Relaxed crystal structures

CuNi4S8 (F-43m), relaxed in r2SCAN:
{"group": "F-43m", "cell": {"a": 9.47}, "sites": [["Cu", "4a", 0, 0, 0], ["Ni", "16e", 0.3774, 0.3774, 0.3774], ["S", "16e", 0.1364, 0.1364, 0.1364], ["S", "16e", 0.6138, 0.6138, 0.6138]]}

MgCr4S8 (F-43m), relaxed in r2SCAN:
{"group": "F-43m", "cell": {"a": 9.926}, "sites": [["Mg", "4a", 0, 0, 0], ["Cr", "16e", 0.3817, 0.3817, 0.3817], ["S", "16e", 0.1383, 0.1383, 0.1383], ["S", "16e", 0.6197, 0.6197, 0.6197]]}

AlV4S8 (F-43m), relaxed in r2SCAN:
{"group": "F-43m", "cell": {"a": 9.701}, "sites": [["Al", "4a", 0, 0, 0], ["V", "16e", 0.3939, 0.3939, 0.3939], ["S", "16e", 0.1346, 0.1346, 0.1346], ["S", "16e", 0.6284, 0.6284, 0.6284]]}

GaTi4S8 (F-43m), relaxed in r2SCAN:
{"group": "F-43m", "cell": {"a": 9.999}, "sites": [["Ga", "4a", 0, 0, 0], ["Ti", "16e", 0.3874, 0.3874, 0.3874], ["S", "16e", 0.1324, 0.1324, 0.1324], ["S", "16e", 0.6241, 0.6241, 0.6241]]}

GaV4Se8 (F-43m), relaxed in r2SCAN:
{"group": "F-43m", "cell": {"a": 10.202}, "sites": [["Ga", "4a", 0, 0, 0], ["V", "16e", 0.396, 0.396, 0.396], ["Se", "16e", 0.1365, 0.1365, 0.1365], ["Se", "16e", 0.6307, 0.6307, 0.6307]]}

GeV4Se8 (I-4m2), relaxed in r2SCAN:
{"group": "I-4m2", "cell": {"a": 7.421, "c": 10.172}, "sites": [["Ge", "2a", 0, 0, 0], ["V", "8i", 0.2261, 0, 0.3982], ["Se", "8i", 0.244, 0, 0.6343], ["Se", "8i", 0.2742, 0, 0.1343]]}

GaV4S8 (F-43m), relaxed in r2SCAN:
{"group": "F-43m", "cell": {"a": 9.703}, "sites": [["Ga", "4a", 0, 0, 0], ["V", "16e", 0.3938, 0.3938, 0.3938], ["S", "16e", 0.1357, 0.1357, 0.1357], ["S", "16e", 0.6284, 0.6284, 0.6284]]}

CdCr4Se8 (F-43m), relaxed in r2SCAN:
{"group": "F-43m", "cell": {"a": 10.527}, "sites": [["Cd", "4a", 0, 0, 0], ["Cr", "16e", 0.382, 0.382, 0.382], ["Se", "16e", 0.14, 0.14, 0.14], ["Se", "16e", 0.6194, 0.6194, 0.6194]]}

InTi4S8 (F-43m), relaxed in r2SCAN:
{"group": "F-43m", "cell": {"a": 10.185}, "sites": [["In", "4a", 0, 0, 0], ["Ti", "16e", 0.3887, 0.3887, 0.3887], ["S", "16e", 0.1387, 0.1387, 0.1387], ["S", "16e", 0.6223, 0.6223, 0.6223]]}

Co5O8 (F-43m), relaxed in r2SCAN:
{"group": "F-43m", "cell": {"a": 7.954}, "sites": [["Co", "4a", 0, 0, 0], ["Co", "16e", 0.3774, 0.3774, 0.3774], ["O", "16e", 0.136, 0.136, 0.136], ["O", "16e", 0.6092, 0.6092, 0.6092]]}

Co4InO8 (F-43m), relaxed in r2SCAN:
{"group": "F-43m", "cell": {"a": 8.144}, "sites": [["Co", "16e", 0.379, 0.379, 0.379], ["In", "4a", 0, 0, 0], ["O", "16e", 0.1429, 0.1429, 0.1429], ["O", "16e", 0.6075, 0.6075, 0.6075]]}

MgCr4Se8 (F-43m), relaxed in r2SCAN:
{"group": "F-43m", "cell": {"a": 10.459}, "sites": [["Mg", "4a", 0, 0, 0], ["Cr", "16e", 0.3815, 0.3815, 0.3815], ["Se", "16e", 0.1378, 0.1378, 0.1378], ["Se", "16e", 0.6205, 0.6205, 0.6205]]}
